Relaxed structures from a DFT study of these cases:
- an S vacancy with added 2 F near the interface of amorphous SiO2 on monolayer MoS2
- an S vacancy near the interface of amorphous SiO2 on monolayer MoS2

They can include metastable forms and reference structures, such as a clean host or a free molecule. Learned potentials proposed many of the starting structures, and made any amorphous part.

A periodic cell (F2H8Mo16O86S31Si41, charge -1, net moment 1 μB), relaxed in r2SCAN+rVV10:
184
Lattice="12.6898 0 0 0 10.9897 0 0 0 22.2049" pbc="T T T"
S 0.6 5.685 1.41
S 3.856 5.676 1.407
S 6.99 0.148 1.495
S 10.153 0.144 1.493
S 0.619 0.163 1.468
S 3.828 0.163 1.462
S 2.223 2.912 1.458
S 5.398 2.861 1.479
S 8.578 2.878 1.503
S 11.754 2.863 1.483
S 6.998 5.625 1.486
S 10.166 5.626 1.496
S 2.24 8.398 1.5
S 5.418 8.404 1.47
S 8.579 8.392 1.488
S 11.727 8.397 1.479
Mo 2.223 4.804 2.89
Mo 0.665 1.968 3.023
Mo 3.793 1.972 3.012
Mo 5.388 4.708 3.017
Mo 8.582 4.713 3.05
Mo 11.765 4.714 3.025
Mo 0.63 7.476 3.02
Mo 3.838 7.475 3.017
Mo 6.988 7.471 3.03
Mo 10.16 7.466 3.043
Mo 2.225 10.247 3.018
Mo 5.398 10.221 3.042
Mo 8.568 10.212 3.05
Mo 11.744 10.218 3.044
Mo 6.981 1.971 3.058
Mo 10.171 1.968 3.059
F 2.233 2.626 4.324
S 3.773 5.602 4.542
S 6.977 0.138 4.613
S 10.151 0.128 4.597
S 0.648 0.161 4.592
S 3.798 0.173 4.566
S 5.352 2.892 4.587
S 8.579 2.885 4.615
S 11.799 2.898 4.574
S 0.686 5.605 4.556
S 6.972 5.629 4.585
S 10.177 5.625 4.596
S 2.235 8.398 4.57
S 5.403 8.38 4.592
S 8.565 8.371 4.599
S 11.75 8.379 4.6
O 11.081 1.415 7.037
O 4.498 10.086 7.22
H 3.714 10.66 7.306
H 10.776 0.598 7.445
H 12.025 6.852 7.53
F 2.203 0.893 7.568
O 10.983 3.981 7.622
H 10.147 8.379 7.622
O 9.574 9.164 7.618
O 0.634 2.726 7.773
O 11.124 6.674 7.819
O 7.041 9.78 7.949
Si 11.726 2.577 7.977
Si 5.539 10.149 8.452
Si 10.912 5.256 8.626
Si 8.336 9.108 8.663
Si 1.712 1.959 8.803
O 5.465 0.625 9.127
O 3.307 2.283 9.085
O 8.065 7.591 9.14
O 9.415 5.341 9.228
O 11.413 2.191 9.539
O 0.92 0.72 9.606
O 6.738 5.422 9.561
O 5.204 9.02 9.567
O 5.712 3.133 9.679
O 12.069 5.059 9.717
Si 4.691 1.891 9.766
Si 8.145 6.149 9.823
O 8.665 9.94 10.006
O 1.274 3.172 10.156
Si 12.205 1.013 10.332
O 4.241 5.237 10.338
O 11.182 10.723 10.305
Si 5.687 4.556 10.421
O 1.736 5.807 10.374
Si 0.677 4.579 10.581
Si 9.697 10.719 10.946
O 3.47 7.667 10.955
Si 4.451 8.922 10.977
O 9.142 1.254 11.1
Si 3.13 6.107 11.097
O 3.54 10.233 11.236
O 4.475 1.66 11.361
O 8.256 6.12 11.444
O 12.489 1.331 11.902
O 5.993 4.443 12.026
O 10.696 5.913 11.967
Si 3.784 0.503 12.231
O 9.22 3.65 12.18
O 0.269 4.755 12.194
O 5.574 8.822 12.159
Si 8.678 2.135 12.37
Si 9.27 5.27 12.361
O 9.724 10.051 12.437
O 7.058 2.151 12.473
O 0.833 9.93 12.503
O 3.065 5.774 12.697
O 0.054 7.413 12.733
Si 0.837 0.541 12.843
O 2.373 1.044 12.791
Si 12.058 5.944 12.831
Si 6.177 3.316 13.165
O 4.775 10.97 13.414
Si 0.813 8.631 13.464
Si 5.85 9.754 13.463
O 7.352 10.323 13.52
O 9.164 1.287 13.692
Si 8.923 10.657 13.72
O 4.796 2.796 13.845
O 2.331 8.11 13.77
O 9.017 5.558 13.924
Si 2.827 6.589 14.066
O 0.308 0.744 14.355
O 7.039 3.88 14.433
O 11.582 5.819 14.392
O 5.654 8.866 14.789
O 4.236 6.622 14.885
O 0.136 9.141 14.873
O 1.675 5.911 15.011
Si 10.102 5.952 15.048
O 9.474 10.006 15.085
Si 4.233 2.841 15.364
O 2.934 3.762 15.4
O 9.577 7.404 15.531
Si 0.373 10.62 15.52
Si 4.929 7.797 15.743
O 3.827 1.37 15.879
Si 6.93 3.65 16.029
Si 1.901 4.753 16.12
Si 9.351 8.849 16.204
O 1.84 10.647 16.195
O 10.118 4.924 16.299
O 5.357 3.465 16.358
O 7.723 2.293 16.475
O 11.998 0.082 16.61
O 0.615 3.863 16.596
O 3.789 8.563 16.604
O 6.038 7.242 16.805
Si 2.802 0.717 16.936
O 7.585 4.862 16.891
O 7.91 9.04 16.955
O 10.537 8.949 17.276
O 9.767 1.004 17.547
Si 9.088 4.821 17.54
O 2.519 5.402 17.483
O 1.943 1.853 17.695
Si 8.553 2.014 17.849
Si 6.774 8.27 17.841
Si 11.31 0.73 17.905
Si 0.738 2.914 17.931
O 3.658 10.861 18.015
Si 3.936 9.268 18.055
O 12.075 2.109 18.285
O 9.211 3.422 18.339
O 9.429 6.031 18.53
O 5.527 9.141 18.467
O 0.049 8.413 18.612
Si 11.235 9.025 18.724
H 6.861 0.881 18.809
O 7.594 1.461 19.027
O 2.814 8.59 19.006
Si 2.173 5.174 19.061
O 7.559 7.684 19.125
O 11.368 10.61 19.099
O 1.148 3.901 19.152
Si 1.353 8.085 19.538
Si 9.014 7.144 19.624
O 1.445 6.473 19.687
O 10.224 8.23 19.725
O 3.569 4.881 19.823
H 3.603 4.995 20.777
O 0.993 8.82 20.926
O 8.851 6.54 21.107
H 8.019 6.126 21.355
H 1.603 8.744 21.673

A periodic cell (F2H8Mo16O86S31Si41, charge -3, net moment 1 μB), relaxed in r2SCAN+rVV10:
184
Lattice="12.6898 0 0 0 10.9897 0 0 0 22.2049" pbc="T T T"
S 2.628 4.097 1.131
S 0.983 6.834 1.19
S 4.248 6.842 1.178
S 2.622 9.572 1.245
S 7.376 1.338 1.3
S 10.545 1.333 1.296
S 1.025 1.368 1.284
S 4.212 1.366 1.294
S 5.737 4.001 1.329
S 8.962 4.049 1.321
S 12.189 4.008 1.319
S 7.374 6.794 1.313
S 10.545 6.796 1.294
S 5.808 9.58 1.257
S 8.966 9.561 1.274
S 12.115 9.57 1.257
Mo 2.619 5.921 2.624
Mo 2.615 0.404 2.809
Mo 5.805 0.394 2.837
Mo 8.955 0.397 2.839
Mo 12.13 0.389 2.825
Mo 1.213 3.196 2.841
Mo 5.753 5.887 2.813
Mo 12.165 5.888 2.811
Mo 1.024 8.637 2.785
Mo 4.212 8.64 2.784
Mo 7.375 8.645 2.827
Mo 10.556 8.643 2.834
Mo 7.383 3.141 2.88
Mo 10.546 3.148 2.87
Mo 4.021 3.189 2.852
Mo 8.966 5.883 2.865
S 1.105 6.748 4.317
S 4.129 6.754 4.315
S 2.614 9.544 4.339
S 1.048 1.312 4.38
S 4.183 1.304 4.389
S 7.368 1.301 4.415
S 10.558 1.301 4.373
S 5.687 4.059 4.389
S 8.967 4.071 4.446
S 12.238 4.06 4.388
S 7.341 6.804 4.386
S 10.585 6.803 4.386
S 5.78 9.535 4.371
S 12.158 9.541 4.383
S 8.96 9.552 4.387
F 2.62 3.607 4.463
H 10.79 0.908 6.49
H 11.34 6.127 6.878
O 4.332 9.874 7.091
H 3.542 10.438 7.154
O 10.85 0.937 7.457
O 9.122 8.349 7.455
H 9.795 7.652 7.553
F 2.05 0.632 7.669
O 10.923 6.248 7.74
O 10.738 3.587 7.828
O 0.424 2.39 7.916
O 6.786 9.353 8.002
Si 11.528 2.207 8.176
Si 5.271 9.768 8.384
Si 8.087 8.633 8.64
Si 10.741 4.942 8.703
Si 1.568 1.666 8.905
O 5.253 0.175 9.204
O 3.17 1.94 9.242
O 9.285 5.136 9.4
O 7.687 7.266 9.427
O 4.754 8.595 9.395
O 6.587 4.959 9.723
O 0.834 0.435 9.771
O 11.307 1.901 9.781
O 5.614 2.656 9.837
O 11.943 4.847 9.776
O 8.683 9.582 9.805
Si 4.542 1.453 9.871
Si 7.934 5.798 9.992
O 1.165 2.931 10.219
O 11.121 10.381 10.441
Si 12.11 0.686 10.489
O 4.081 4.701 10.542
O 1.636 5.545 10.527
Si 5.556 4.073 10.582
Si 0.541 4.324 10.63
Si 4.357 8.531 10.938
Si 9.575 10.319 10.889
O 8.946 0.823 11.104
O 3.589 7.17 11.237
Si 3.04 5.669 11.285
O 3.366 9.749 11.34
O 4.368 1.166 11.468
O 8.041 5.712 11.614
O 5.686 8.656 11.893
O 12.406 0.961 12.073
O 10.495 5.496 12.079
O 9.043 3.21 12.23
O 5.878 3.952 12.191
O 0.115 4.427 12.247
Si 3.667 0.011 12.326
Si 8.547 1.676 12.41
O 9.511 9.573 12.353
Si 9.079 4.827 12.461
O 6.935 1.655 12.616
O 0.676 9.523 12.656
O 2.287 0.591 12.912
O 2.883 5.316 12.878
Si 11.865 5.546 12.927
O 12.482 7.048 12.906
Si 0.743 0.134 12.986
Si 6.045 2.808 13.314
Si 5.818 9.308 13.376
O 4.662 10.445 13.498
Si 0.618 8.23 13.62
O 9.135 0.817 13.687
O 7.266 9.933 13.657
Si 8.859 10.189 13.707
O 2.116 7.656 13.914
O 4.648 2.295 13.976
O 8.833 5.065 14.031
Si 2.626 6.144 14.236
O 0.287 0.361 14.516
O 11.418 5.305 14.481
O 5.621 8.152 14.48
O 6.895 3.339 14.602
O 12.66 8.772 15.031
O 9.483 9.486 15.019
Si 9.941 5.434 15.138
O 4.015 6.187 15.084
O 1.477 5.478 15.19
Si 4.043 2.37 15.478
O 2.801 3.37 15.501
O 9.479 6.904 15.624
Si 4.88 7.406 15.689
Si 0.184 10.251 15.686
O 3.523 0.926 15.967
Si 6.76 3.128 16.198
Si 9.31 8.398 16.206
Si 1.754 4.309 16.279
O 9.922 4.357 16.342
O 3.898 8.454 16.444
O 5.183 2.924 16.498
O 1.556 10.237 16.543
O 11.699 10.784 16.619
O 7.564 1.796 16.693
O 0.473 3.404 16.735
O 5.969 6.891 16.79
O 7.852 8.668 16.901
O 7.4 4.374 17.023
Si 2.599 0.324 17.147
O 10.487 8.519 17.286
Si 8.928 4.352 17.62
O 2.383 4.929 17.643
O 9.563 0.529 17.85
Si 6.733 7.909 17.825
O 1.817 1.49 17.939
Si 11.144 0.306 18.039
Si 3.922 8.918 18.002
Si 8.373 1.581 18.097
Si 0.564 2.517 18.117
O 3.555 10.487 18.153
O 11.91 1.683 18.427
O 9.06 3.002 18.493
O 9.353 5.639 18.457
O 5.5 8.796 18.453
O 0.003 7.92 18.604
Si 11.199 8.548 18.74
O 2.804 8.043 18.772
O 7.534 7.341 19.095
O 11.357 10.123 19.138
H 6.783 0.409 19.216
Si 2.033 4.739 19.237
O 7.4 1.139 19.299
O 0.897 3.556 19.308
Si 1.368 7.699 19.495
Si 8.946 6.694 19.611
O 10.172 7.768 19.726
O 1.419 6.114 19.819
O 3.392 4.315 19.982
O 1.136 8.679 20.737
H 3.362 4.203 20.945
O 8.722 5.861 20.942
H 1.762 8.82 21.463
H 8.242 6.22 21.71

A periodic cell (F2H8Mo16O86S31Si41, charge -2), relaxed in r2SCAN+rVV10:
184
Lattice="12.6898 0 0 0 10.9897 0 0 0 22.2049" pbc="T T T"
S 5.246 2.809 1.322
S 3.593 10.955 1.332
S 6.773 0.026 1.411
S 9.946 0.049 1.448
S 1.992 2.797 1.411
S 8.374 2.8 1.416
S 11.538 2.789 1.447
S 6.767 5.537 1.424
S 5.16 8.24 1.43
S 0.398 0.091 1.462
S 0.435 5.543 1.462
S 3.537 5.514 1.45
S 9.954 5.544 1.462
S 2.004 8.266 1.484
S 8.352 8.282 1.457
S 11.523 8.309 1.469
Mo 3.652 1.844 2.76
Mo 6.767 1.88 2.941
Mo 5.164 10.097 2.948
Mo 0.436 1.933 3.015
Mo 9.927 1.884 2.997
Mo 1.967 4.573 3.022
Mo 5.174 4.592 2.951
Mo 8.35 4.622 2.989
Mo 11.522 4.632 3.004
Mo 3.583 7.342 3.015
Mo 0.408 7.381 3.023
Mo 6.752 7.356 2.99
Mo 9.938 7.375 3.017
Mo 2.012 10.137 2.972
Mo 8.347 10.122 2.989
Mo 11.519 10.148 3.025
S 3.572 0.151 4.448
F 1.606 3.019 4.439
S 6.733 0.052 4.51
S 5.088 2.751 4.464
S 8.318 2.79 4.542
S 11.512 2.811 4.538
S 6.738 5.515 4.532
S 5.167 8.288 4.546
S 0.46 0.094 4.563
S 9.909 0.058 4.562
S 0.411 5.544 4.573
S 3.589 5.466 4.55
S 9.924 5.535 4.565
S 2.013 8.312 4.559
S 8.326 8.288 4.55
S 11.516 8.308 4.579
H 11.849 0.798 6.749
O 4.601 10.245 7.115
O 11.204 1.374 7.174
H 11.9 6.694 7.163
H 3.814 10.812 7.184
O 9.542 8.998 7.513
F 2.261 1.003 7.572
H 10.123 8.219 7.557
O 10.973 3.972 7.685
O 11.129 6.651 7.737
O 0.702 2.82 7.813
O 7.083 9.803 7.942
Si 11.803 2.617 8.029
Si 5.578 10.201 8.392
Si 10.944 5.289 8.632
Si 8.382 9.109 8.621
Si 1.799 2.051 8.824
O 3.401 2.33 9.12
O 5.534 0.635 9.16
O 8.033 7.654 9.238
O 9.473 5.437 9.289
O 5.125 9.039 9.435
O 1.019 0.81 9.635
O 11.514 2.29 9.615
O 6.784 5.441 9.622
O 5.812 3.136 9.744
O 12.138 5.146 9.701
Si 4.774 1.906 9.799
Si 8.175 6.203 9.88
O 8.808 9.999 9.899
O 1.381 3.274 10.165
O 11.296 10.79 10.333
Si 12.301 1.085 10.362
O 4.285 5.197 10.41
O 1.805 5.903 10.41
Si 5.753 4.557 10.484
Si 0.742 4.667 10.573
Si 4.542 8.962 10.921
Si 9.784 10.767 10.893
O 9.194 1.289 11.075
O 3.64 7.657 11.053
Si 3.205 6.12 11.153
O 3.598 10.235 11.251
O 4.555 1.658 11.392
O 8.286 6.161 11.501
O 12.597 1.386 11.937
O 10.734 5.955 11.988
O 5.776 8.961 11.995
O 6.067 4.451 12.091
O 9.275 3.682 12.176
O 0.317 4.814 12.185
Si 3.863 0.496 12.251
Si 8.754 2.158 12.36
Si 9.315 5.299 12.385
O 9.779 10.071 12.377
O 7.136 2.159 12.511
O 0.9 9.961 12.537
O 3.091 5.775 12.749
O 2.467 1.05 12.83
Si 12.102 5.984 12.842
O 0.082 7.461 12.766
Si 0.925 0.572 12.873
Si 6.254 3.313 13.219
Si 5.977 9.77 13.39
O 4.859 10.949 13.424
Si 0.862 8.663 13.498
O 7.454 10.378 13.544
O 9.286 1.312 13.665
Si 9.034 10.682 13.686
O 2.37 8.118 13.808
O 4.868 2.793 13.89
O 9.069 5.559 13.954
Si 2.864 6.598 14.114
O 0.401 0.784 14.385
O 11.638 5.825 14.404
O 7.116 3.854 14.497
O 5.78 8.756 14.62
O 4.273 6.621 14.93
O 0.187 9.184 14.904
O 9.62 10.018 15.031
O 1.716 5.932 15.071
Si 10.162 5.963 15.067
Si 4.284 2.852 15.402
O 2.998 3.794 15.427
O 9.656 7.424 15.538
Si 0.419 10.663 15.553
Si 5.036 7.823 15.689
O 3.846 1.388 15.906
Si 6.985 3.639 16.096
Si 1.963 4.769 16.171
Si 9.435 8.89 16.173
O 10.175 4.936 16.315
O 1.857 10.678 16.282
O 5.407 3.47 16.402
O 3.945 8.705 16.503
O 12.005 0.151 16.593
O 7.766 2.285 16.566
O 0.675 3.877 16.636
O 6.139 7.293 16.765
O 7.647 4.859 16.942
O 7.97 9.12 16.857
Si 2.846 0.746 16.995
O 10.594 8.99 17.275
O 2.583 5.404 17.537
Si 9.159 4.831 17.569
O 9.805 0.992 17.654
O 2.005 1.892 17.76
Si 6.87 8.345 17.789
Si 11.369 0.751 17.936
Si 8.608 2.028 17.931
Si 0.789 2.943 17.982
Si 4.035 9.304 18.009
O 3.71 10.886 18.056
O 12.125 2.133 18.317
O 9.309 3.435 18.366
O 5.61 9.163 18.443
O 0.14 8.415 18.543
O 9.522 6.036 18.551
Si 11.334 9.036 18.706
O 2.905 8.538 18.88
O 7.571 1.479 19.038
O 7.707 7.792 19.044
Si 2.223 5.193 19.119
O 11.491 10.613 19.103
O 1.173 3.94 19.2
Si 1.447 8.114 19.484
Si 9.104 7.178 19.606
O 1.504 6.511 19.718
O 10.335 8.249 19.718
O 3.604 4.88 19.89
H 7.834 1.399 19.957
H 3.631 4.954 20.85
O 1.117 8.945 20.82
O 8.829 6.483 21.021
H 1.601 8.772 21.641
H 8.62 7.046 21.778

A periodic cell (F2H8Mo16O86S31Si41, charge -4), relaxed in r2SCAN+rVV10:
184
Lattice="12.6898 0 0 0 10.9897 0 0 0 22.2049" pbc="T T T"
S 1.603 1.869 0.975
S 4.816 1.93 1.042
S 7.936 1.922 1.143
S 3.167 10.073 1.086
S 11.12 1.888 1.222
S 0.009 4.643 1.234
S 3.03 4.612 1.225
S 6.325 4.67 1.163
S 9.518 4.655 1.212
S 1.542 7.396 1.203
S 4.724 7.357 1.169
S 7.904 7.391 1.248
S 11.089 7.407 1.224
S 6.34 10.124 1.151
S 9.507 10.134 1.2
S 12.621 10.253 1.26
Mo 3.199 0.993 2.47
Mo 6.325 0.997 2.671
Mo 9.453 0.972 2.732
Mo 4.734 3.703 2.672
Mo 7.901 3.742 2.732
Mo 4.738 9.21 2.692
Mo 7.905 9.24 2.747
Mo 1.568 9.259 2.711
Mo 0.155 1.183 2.763
Mo 1.454 3.466 2.76
Mo 11.08 3.746 2.77
Mo 3.138 6.501 2.751
Mo 6.297 6.472 2.754
Mo 9.507 6.476 2.786
Mo 12.672 6.518 2.778
Mo 11.053 9.222 2.789
S 4.64 1.88 4.186
S 3.081 4.551 4.24
S 3.13 10.27 4.181
S 7.868 1.906 4.278
S 11.055 1.891 4.287
S 6.275 4.621 4.274
S 9.481 4.634 4.325
S 12.665 4.661 4.341
S 1.575 7.448 4.303
S 4.717 7.413 4.307
S 7.885 7.401 4.316
S 6.295 10.167 4.252
S 9.469 10.167 4.312
S 0.018 10.254 4.282
F 1.123 2.138 4.429
S 11.09 7.397 4.362
H 11.243 1.674 6.403
H 11.444 6.869 6.772
H 3.986 0.151 7.042
O 4.782 10.588 7.064
O 11.261 1.706 7.378
O 9.571 9.213 7.544
H 10.22 8.49 7.603
F 2.469 1.405 7.698
O 11.262 7.003 7.718
O 11.124 4.344 7.812
O 0.821 3.159 7.915
Si 11.919 2.96 8.128
O 7.191 10.147 8.082
Si 5.655 10.531 8.399
Si 11.103 5.697 8.68
Si 8.486 9.405 8.697
Si 1.951 2.433 8.904
O 5.583 0.943 9.209
O 3.54 2.751 9.28
O 9.643 5.841 9.404
O 8.066 7.989 9.38
O 5.118 9.364 9.415
O 11.675 2.636 9.734
O 1.22 1.199 9.774
O 12.306 5.638 9.764
O 6.933 5.71 9.755
Si 4.896 2.217 9.902
O 5.995 3.4 9.914
O 9.037 10.281 9.945
Si 8.3 6.533 9.976
O 1.508 3.697 10.233
O 11.502 0.142 10.447
Si 12.485 1.447 10.47
O 2.01 6.307 10.536
Si 5.932 4.821 10.649
Si 0.896 5.099 10.622
O 4.446 5.424 10.63
Si 9.975 0.078 10.951
Si 4.727 9.283 10.957
O 9.346 1.576 11.149
Si 3.398 6.42 11.324
O 3.979 7.91 11.259
O 3.72 10.481 11.383
O 4.71 1.903 11.493
O 8.405 6.484 11.602
O 6.058 9.415 11.909
O 0.085 1.73 12.059
O 10.851 6.274 12.073
O 9.408 3.98 12.245
O 0.466 5.204 12.239
O 6.283 4.718 12.258
Si 4.02 0.751 12.358
Si 8.923 2.442 12.438
O 9.957 10.361 12.437
Si 9.436 5.601 12.456
O 7.308 2.409 12.628
O 1.024 10.289 12.672
O 3.2 6.091 12.918
Si 12.22 6.321 12.92
O 0.148 7.823 12.912
Si 1.088 0.901 12.995
O 2.644 1.33 12.957
Si 6.44 3.554 13.368
Si 6.2 10.068 13.391
O 5.035 0.208 13.521
Si 0.96 9.003 13.646
O 7.651 10.701 13.644
O 9.498 1.604 13.736
Si 9.24 10.972 13.758
O 5.031 3.057 14.012
O 9.178 5.854 14.022
O 2.452 8.425 13.963
Si 2.977 6.918 14.283
O 0.594 1.136 14.514
O 11.773 6.075 14.47
O 6.022 8.915 14.501
O 7.31 4.016 14.671
O 0.294 9.553 15.044
Si 10.296 6.214 15.125
O 4.393 6.962 15.082
O 9.824 10.282 15.09
O 1.862 6.249 15.272
Si 4.414 3.126 15.513
O 3.169 4.122 15.524
O 9.852 7.69 15.609
Si 0.509 0.046 15.698
Si 5.265 8.17 15.705
O 3.9 1.677 15.992
Si 9.666 9.16 16.249
Si 7.135 3.856 16.276
Si 2.146 5.06 16.342
O 10.276 5.119 16.309
O 4.276 9.217 16.446
O 1.896 0.031 16.527
O 5.547 3.689 16.533
O 12.032 0.58 16.644
O 0.854 4.168 16.791
O 6.342 7.638 16.806
O 7.909 2.543 16.852
O 8.21 9.404 16.948
O 7.774 5.128 17.06
Si 2.962 1.07 17.162
O 10.851 9.277 17.317
Si 9.319 5.141 17.614
O 2.806 5.634 17.709
Si 7.086 8.649 17.873
O 9.936 1.308 17.984
O 2.199 2.243 17.959
Si 4.274 9.648 18.02
Si 11.52 1.063 18.095
O 3.888 0.221 18.166
Si 8.77 2.389 18.235
Si 0.951 3.266 18.167
O 9.743 6.473 18.376
O 12.299 2.431 18.474
O 9.505 3.819 18.515
O 5.834 9.5 18.492
O 0.356 8.633 18.611
O 3.144 8.755 18.745
Si 11.569 9.289 18.771
O 7.888 8.072 19.138
O 11.762 10.861 19.162
Si 2.425 5.468 19.306
O 7.753 1.953 19.395
O 1.287 4.288 19.365
Si 1.724 8.426 19.507
Si 9.322 7.438 19.609
O 1.778 6.844 19.835
O 10.525 8.533 19.756
O 3.762 5.061 20.089
H 7.964 1.99 20.336
O 1.499 9.417 20.731
O 9.14 6.49 20.862
H 3.704 4.921 21.051
H 2.109 9.536 21.483
H 8.717 6.792 21.693

A periodic cell (F2H8Mo16O86S31Si41, charge -1, net moment 1 μB), relaxed in r2SCAN+rVV10:
184
Lattice="12.6898 0 0 0 10.9897 0 0 0 22.2049" pbc="T T T"
S 3.734 0.04 1.444
S 5.375 2.864 1.441
S 0.537 0.127 1.527
S 6.904 0.086 1.508
S 10.08 0.095 1.524
S 2.149 2.85 1.504
S 8.51 2.848 1.51
S 11.671 2.835 1.512
S 0.577 5.61 1.528
S 3.694 5.593 1.535
S 6.9 5.585 1.525
S 10.088 5.591 1.536
S 5.307 8.31 1.525
S 8.491 8.328 1.536
S 11.665 8.347 1.546
S 2.149 8.337 1.579
Mo 3.799 1.897 2.914
Mo 6.91 1.933 3.048
Mo 10.078 1.931 3.079
Mo 0.561 1.957 3.069
Mo 2.12 4.663 3.081
Mo 5.302 4.663 3.064
Mo 8.493 4.669 3.079
Mo 11.676 4.677 3.073
Mo 0.553 7.428 3.109
Mo 3.732 7.412 3.108
Mo 6.895 7.412 3.081
Mo 10.08 7.421 3.096
Mo 2.136 10.205 3.074
Mo 5.305 10.158 3.055
Mo 8.484 10.169 3.07
Mo 11.664 10.188 3.097
F 1.908 2.983 4.377
S 0.574 0.15 4.642
S 6.886 0.102 4.614
S 10.052 0.097 4.628
S 3.716 0.178 4.567
S 5.263 2.819 4.583
S 8.481 2.837 4.633
S 11.676 2.854 4.61
S 3.714 5.546 4.64
S 6.889 5.574 4.631
S 10.08 5.58 4.641
S 5.319 8.345 4.644
S 8.475 8.336 4.636
S 0.56 5.581 4.651
S 2.146 8.371 4.653
S 11.656 8.354 4.66
O 11.068 1.403 7.043
O 4.496 10.098 7.223
H 3.717 10.678 7.303
H 10.763 0.596 7.47
F 2.197 0.897 7.526
O 10.981 3.984 7.598
H 12.061 6.892 7.578
H 10.152 8.391 7.595
O 9.579 9.176 7.589
O 0.63 2.728 7.736
O 11.146 6.681 7.785
O 7.045 9.79 7.927
Si 11.724 2.581 7.96
Si 5.548 10.165 8.446
Si 10.928 5.265 8.597
Si 8.343 9.122 8.639
Si 1.718 1.968 8.764
O 3.318 2.285 9.028
O 5.481 0.642 9.119
O 8.081 7.606 9.12
O 9.435 5.358 9.204
O 11.424 2.21 9.526
O 6.767 5.428 9.534
O 0.928 0.731 9.573
O 5.228 9.04 9.568
Si 4.693 1.91 9.739
O 5.714 3.151 9.652
O 12.094 5.071 9.677
Si 8.166 6.163 9.805
O 8.674 9.963 9.975
O 1.296 3.183 10.111
Si 12.216 1.025 10.307
O 4.268 5.274 10.292
O 1.759 5.818 10.329
O 11.19 10.737 10.279
Si 5.705 4.574 10.392
Si 0.702 4.59 10.542
O 3.471 7.693 10.927
Si 9.704 10.737 10.92
Si 4.457 8.945 10.971
O 9.154 1.274 11.07
Si 3.149 6.128 11.056
O 3.549 10.259 11.221
O 4.452 1.696 11.332
O 8.279 6.137 11.424
O 12.503 1.346 11.873
O 10.721 5.921 11.933
O 6.006 4.466 11.997
Si 3.785 0.533 12.214
O 9.238 3.666 12.155
O 0.295 4.765 12.153
O 5.568 8.838 12.162
Si 8.689 2.153 12.341
Si 9.295 5.286 12.34
O 7.069 2.174 12.436
O 9.723 10.068 12.408
O 0.85 9.942 12.473
O 3.089 5.779 12.652
O 0.084 7.424 12.682
Si 0.838 0.551 12.823
O 2.374 1.058 12.791
Si 12.087 5.957 12.792
Si 6.201 3.343 13.14
O 4.794 0.024 13.385
Si 0.843 8.636 13.425
Si 5.848 9.782 13.459
O 7.36 10.328 13.519
O 9.168 1.305 13.663
O 2.362 8.114 13.723
Si 8.931 10.674 13.699
O 4.825 2.826 13.827
O 9.056 5.575 13.905
Si 2.857 6.593 14.022
O 0.271 0.74 14.324
O 7.079 3.901 14.399
O 11.62 5.842 14.355
O 4.265 6.626 14.837
O 5.618 8.913 14.79
O 0.178 9.133 14.843
O 1.703 5.911 14.961
Si 10.144 5.983 15.022
O 9.509 10.034 15.056
Si 4.279 2.872 15.353
O 2.955 3.756 15.381
O 9.619 7.436 15.494
Si 0.428 10.614 15.481
Si 4.932 7.798 15.723
O 3.925 1.397 15.888
Si 6.969 3.689 16.001
Si 1.924 4.763 16.081
O 1.934 10.673 16.055
Si 9.367 8.875 16.174
O 5.392 3.544 16.326
O 10.178 4.97 16.284
O 7.736 2.317 16.446
O 12.118 0.04 16.644
O 0.64 3.874 16.564
O 3.773 8.508 16.607
O 6.067 7.249 16.756
Si 2.858 0.715 16.882
O 7.647 4.89 16.859
O 7.915 9.06 16.895
O 10.541 8.975 17.262
O 9.841 1.024 17.432
O 2.536 5.429 17.438
Si 9.143 4.833 17.517
O 1.964 1.835 17.627
Si 8.614 2.009 17.773
Si 6.79 8.286 17.797
Si 11.362 0.739 17.87
Si 0.782 2.913 17.887
Si 3.938 9.243 18.043
O 3.647 10.83 17.981
O 12.116 2.12 18.259
O 9.275 3.414 18.277
O 5.524 9.105 18.446
O 9.477 6.009 18.55
O 0.05 8.454 18.622
Si 11.232 9.057 18.712
O 7.617 1.366 18.871
Si 2.197 5.19 19.015
O 2.814 8.588 19.015
O 1.213 3.888 19.112
O 7.604 7.711 19.064
O 11.343 10.646 19.092
Si 1.351 8.082 19.534
O 1.424 6.465 19.64
Si 9.032 7.146 19.599
H 7.97 1.057 19.707
O 10.218 8.268 19.712
O 3.606 4.941 19.768
H 3.638 4.997 20.726
O 1 8.775 20.949
O 8.811 6.46 21.038
H 1.618 8.681 21.685
H 8.67 7.049 21.788
